Relaxed surfaces of Os4GeTe7 (R3)

Miller indices refer to the conventional cell with roughly a = 9.0 Å, c = 11.0 Å. A slab's termination, or an adsorbate's site, needn't be the most stable one. Unless it was free, the lattice is the bulk crystal's, which may come from another functional.

A (10-11) slab (2 Ge, 8 Os and 14 Te atoms), relaxed in r2SCAN with the first 12 atoms held:
24
Lattice="6.4009 0 0 -0.0709 6.4005 0 0 0 25.6763" pbc="T T F"
Te 2.32 0.866 10.42
Te 5.465 2.435 10.425
Os 6.333 0.067 11.235
Os 3.099 3.259 11.286
Te 0.694 4.089 12.043
Te 3.885 5.667 12.086
Te 0.707 0.944 13.612
Ge 3.926 2.448 13.59
Os 3.106 0.153 14.433
Os 6.211 3.3 14.426
Te 2.279 4.076 15.2
Te 5.419 5.697 15.248
Te 0.821 0.974 7.141
Ge 4.089 2.26 7.725
Os 3.077 0.15 8.118
Os 6.226 3.221 8.125
Te 2.279 4.057 8.713
Te 5.435 5.648 8.745
Te 2.233 0.922 16.88
Te 5.403 2.479 16.87
Os 6.234 0.055 17.528
Os 2.993 3.376 17.505
Te 0.694 4.16 18.476
Te 3.884 5.665 18.502

A (10-11) slab (2 Ge, 8 Os and 14 Te atoms), relaxed in r2SCAN with the first 12 atoms held:
24
Lattice="6.4009 0 0 -0.0709 6.4005 0 0 0 25.6075" pbc="T T F"
Te 0.707 0.944 10.381
Ge 3.926 2.448 10.36
Os 3.106 0.153 11.203
Os 6.211 3.3 11.196
Te 2.279 4.076 11.97
Te 5.419 5.697 12.017
Te 2.249 0.936 13.59
Te 5.394 2.505 13.595
Os 6.262 0.138 14.405
Os 3.028 3.329 14.456
Te 0.623 4.159 15.213
Te 3.814 5.737 15.256
Te 2.247 0.952 7.169
Te 5.393 2.436 7.196
Os 6.359 0.155 8.116
Os 3.132 3.221 8.251
Te 0.699 4.126 8.765
Te 3.892 5.691 8.796
Te 0.654 1.001 16.864
Ge 3.989 2.381 17.231
Os 3.068 0.134 17.494
Os 6.201 3.426 17.497
Te 2.166 4.122 18.436
Te 5.289 5.709 18.469

A (11-20) slab (3 Ge, 12 Os and 21 Te atoms), relaxed in r2SCAN with the first 16 atoms held:
36
Lattice="6.4009 0 0 0.1417 9.1011 0 0 0 27.8491" pbc="T T F"
Te 0.865 1.11 11.645
Os 3.232 2.301 11.612
Te 5.636 3.423 11.657
Os 3.295 6.857 11.691
Te 2.445 4.575 12.736
Te 5.694 6.841 12.831
Te 3.98 1.084 13.904
Os 6.469 4.547 13.904
Ge 2.475 7.895 13.904
Os 0.19 9.089 13.91
Te 0.841 2.27 15.01
Te 4.081 4.542 15.046
Te 0.936 5.66 16.146
Os 3.302 6.851 16.113
Os 3.224 2.306 16.192
Te 5.707 7.974 16.158
Te 6.195 2.384 7.793
Te 2.572 0.614 8.251
Os 4.109 2.911 9.2
Te 3.979 5.634 9.153
Os 0.18 0.173 9.406
Os 6.287 4.53 9.453
Ge 1.975 3.574 9.812
Te 0.931 6.895 10.42
Te 4.268 9.028 10.49
Te 2.384 0.008 17.242
Te 5.62 2.305 17.36
Ge 2.392 3.334 18.274
Te 3.985 5.636 18.318
Os 0.101 4.623 18.488
Os 0.141 9.076 18.478
Te 4.018 0.108 19.606
Te 0.73 6.817 19.624
Os 3.143 2.367 20.321
Te 0.852 1.218 20.708
Te 5.477 3.484 20.738

A (02-21) slab (3 Ge, 12 Os and 21 Te atoms), relaxed in r2SCAN with the first 12 atoms held:
36
Lattice="9.002 0 0 -4.501 7.9114 0 0 0 24.5189" pbc="T T F"
Te 0 1.318 10.872
Te 3.428 3.357 10.913
Te -1.168 7.307 10.929
Te -2.247 4.019 11.832
Os 4.506 5.383 12.237
Os 2.288 1.403 12.306
Os 6.709 1.406 12.297
Os 0 5.346 12.273
Te 2.241 6.697 12.684
Ge 4.501 1.33 13.627
Te 1.141 3.39 13.642
Te -3.395 7.344 13.647
Te 7.879 0.829 7.211
Te -0.088 6.454 7.339
Te 4.219 5.299 7.642
Te 2.327 1.449 8.022
Os 2.156 6.802 8.462
Os -2.328 6.602 8.6
Os 0.034 2.623 8.653
Os 4.521 2.785 8.706
Te -2.173 3.989 9
Te 1.143 4.697 9.926
Te 5.612 0.77 9.965
Ge 4.68 6.636 10.165
Te -1.152 2.04 14.544
Te 4.538 3.906 14.494
Te -1.106 6.052 14.618
Te 2.187 6.661 15.51
Os 4.502 0.179 15.829
Os 8.914 0.069 15.917
Os -2.129 4.002 16.047
Os 2.264 4.056 15.973
Te 2.265 1.403 16.43
Ge 0.082 4.112 16.787
Te 4.914 5.584 17.055
Te 6.3 1.608 17.216

A (3-1-21) slab (4 Ge, 16 Os and 28 Te atoms), relaxed in r2SCAN with the first 21 atoms held:
48
Lattice="6.4009 0 0 -0.2126 14.3745 0 0 0 24.7306" pbc="T T F"
Te 5.56 1.092 10.078
Te 3.885 8.301 10.11
Os 6.141 12.955 10.409
Os 3.099 5.789 10.466
Te 0.636 10.483 10.729
Te 2.32 3.261 10.756
Te 0.694 6.869 10.774
Te 2.209 13.995 10.757
Os 6.333 2.909 11.841
Os 3.035 10.14 11.817
Ge 3.926 6.089 12.89
Te 5.419 9.736 12.927
Te 5.323 13.311 12.911
Te 3.956 2.57 12.959
Os 3.169 0.058 13.315
Os 6.211 7.224 13.258
Te 0.764 1.138 13.624
Te 0.707 4.752 13.579
Te 2.279 8.264 13.607
Te 2.178 11.905 13.605
Os 3.106 4.409 14.666
Te 5.644 6.802 7.142
Te 5.211 10.413 7.213
Te 3.588 14.002 7.154
Te 0.85 1.961 7.803
Ge 4.204 3.29 7.752
Os 6.326 4.438 7.752
Te 2.158 9.108 7.844
Te 2.473 5.394 7.858
Os 2.974 11.648 7.866
Te 0.443 12.608 7.917
Os 3.202 1.468 8.906
Os 6.196 8.623 8.932
Te 5.473 4.718 10.146
Ge 3.865 11.874 10.09
Os -0.161 11.571 14.789
Ge 4.148 0.77 15.593
Te 5.443 7.61 15.703
Os 2.731 13.061 15.741
Te 5.479 4.012 15.781
Os 0.01 1.552 16.018
Os 3.026 8.62 16.03
Te 4.077 11.004 16.341
Te 2.376 2.565 16.551
Te 2.31 6.143 16.55
Te 0.768 9.766 16.59
Te 0.378 13.484 16.643
Os 6.304 5.865 17.275

A (12-32) slab (8 Ge, 32 Os and 56 Te atoms), relaxed in r2SCAN with the first 42 atoms held:
96
Lattice="11.0457 0 0 -0.1642 18.2036 0 0 0 24.7603" pbc="T T F"
Te 2.246 8 10.474
Te 2.164 17.102 10.474
Te 9.639 6.811 11.041
Te 9.556 15.913 11.041
Os 11.044 0.004 11.079
Te 1.347 2.281 11.097
Te 4.051 4.526 11.085
Os -0.009 4.562 11.118
Te 6.881 4.56 11.08
Os 10.962 9.106 11.079
Te 1.265 11.383 11.097
Te 3.969 13.628 11.085
Os -0.091 13.664 11.118
Te 6.799 13.662 11.08
Te 8.73 1.119 11.717
Te 5.892 8.01 11.703
Te 8.648 10.221 11.717
Te 5.81 17.112 11.703
Os 3.692 2.229 12.354
Os 3.59 6.784 12.406
Os 3.61 11.33 12.354
Os 3.508 15.886 12.406
Ge 1.311 5.733 12.998
Ge 1.229 14.834 12.998
Te 9.664 3.416 13.082
Te 9.582 12.518 13.082
Te 6.011 2.227 13.649
Te 5.929 11.329 13.649
Os 7.335 4.522 13.687
Te 8.684 6.799 13.705
Te 0.342 9.044 13.693
Te 3.172 9.078 13.688
Os 7.327 9.08 13.726
Os 7.253 13.623 13.687
Te 8.602 15.901 13.705
Te 0.26 18.146 13.693
Te 3.09 18.179 13.688
Os 7.245 18.182 13.726
Te 2.265 3.426 14.311
Te 5.021 5.637 14.325
Te 2.183 12.528 14.311
Te 4.939 14.739 14.325
Os 10.921 6.766 7.41
Os 10.839 15.867 7.41
Te 5.435 2.616 7.963
Te 5.353 11.718 7.963
Ge 8.931 5.904 8.229
Ge 8.849 15.006 8.229
Te 2.348 2.157 8.379
Te 4.956 6.764 8.367
Te 10.531 9.043 8.438
Te 7.601 9.091 8.389
Te 2.265 11.259 8.379
Te 4.874 15.866 8.367
Te 10.449 18.145 8.438
Te 7.519 18.193 8.389
Os 3.606 4.486 8.558
Os 3.524 13.588 8.558
Os 4.037 0.199 8.738
Os 3.955 9.301 8.738
Te 9.547 3.398 9.127
Te 1.335 5.609 9.119
Te 9.465 12.5 9.127
Te 1.253 14.711 9.119
Os 7.275 6.812 9.725
Os 7.192 15.914 9.725
Os 7.308 2.195 9.77
Os 7.226 11.296 9.77
Ge 5.072 1.198 10.632
Ge 4.99 10.3 10.632
Os -0.011 2.225 15.019
Os -0.061 6.681 15.036
Os -0.093 11.326 15.019
Os -0.143 15.783 15.036
Ge 8.902 1.038 15.407
Ge 8.82 10.14 15.407
Te 6.026 8.05 15.92
Te 5.944 17.152 15.92
Os 6.449 1.58 16.034
Os 6.367 10.682 16.034
Os 3.658 4.527 16.114
Os 3.576 13.629 16.114
Os 3.686 0.024 16.218
Os 3.604 9.126 16.218
Te 7.564 4.039 16.299
Te 2.374 6.749 16.261
Te 7.482 13.141 16.299
Te 2.292 15.851 16.261
Te 10.515 4.403 16.394
Te 10.433 13.505 16.394
Te 1.261 1.028 17.029
Te 10.086 8.179 16.964
Te 1.179 10.129 17.029
Te 10.004 17.281 16.964
Te 4.392 2.321 17.419
Te 4.31 11.423 17.419

A (11-23) slab (4 Ge, 16 Os and 28 Te atoms), relaxed in r2SCAN with the first 22 atoms held:
48
Lattice="6.4009 0 0 -0.0709 14.2491 0 0 0 24.8516" pbc="T T F"
Os 3.099 8.546 10.116
Te 2.35 1.799 11.105
Te 2.249 12.516 11.142
Te 0.707 5.433 11.154
Te 0.694 8.947 11.165
Os 3.106 4.357 11.533
Os 6.262 11.436 11.512
Ge 3.926 6.787 11.81
Te 5.489 3.226 11.875
Te 3.885 10.338 11.912
Te 5.394 13.915 11.851
Os 6.211 7.173 12.94
Os 3.099 0.015 12.99
Te 0.694 0.417 14.04
Te 2.249 3.985 14.017
Te 2.279 7.518 13.98
Te 0.636 11.152 14.029
Os 6.262 2.905 14.387
Os 3.035 10.076 14.407
Te 5.394 5.385 14.726
Ge 3.855 12.505 14.685
Te 5.419 8.945 14.75
Os 6.31 10.004 7.469
Te 0.662 3.341 8.084
Te 2.328 10.313 8.144
Te 0.826 13.977 8.132
Te 2.247 6.91 8.175
Os 0.009 5.788 8.723
Os 3.072 12.769 8.715
Ge 4.273 0.594 8.914
Os 3.014 2.624 8.902
Te 5.436 8.213 9.009
Te 5.504 11.792 9.005
Te 4.026 4.911 9.099
Os 6.292 1.516 9.937
Te 3.905 1.773 14.738
Os 3.09 5.73 15.918
Os 6.09 12.833 15.877
Te 2.152 13.307 16.785
Te 0.725 6.197 16.936
Te 2.343 9.69 16.903
Te 0.562 2.559 16.953
Os 3.03 1.534 17.102
Os 6.261 8.666 17.123
Ge 3.477 3.816 17.175
Te 5.561 11.065 17.644
Te 5.321 0.374 17.691
Te 3.979 7.49 17.699
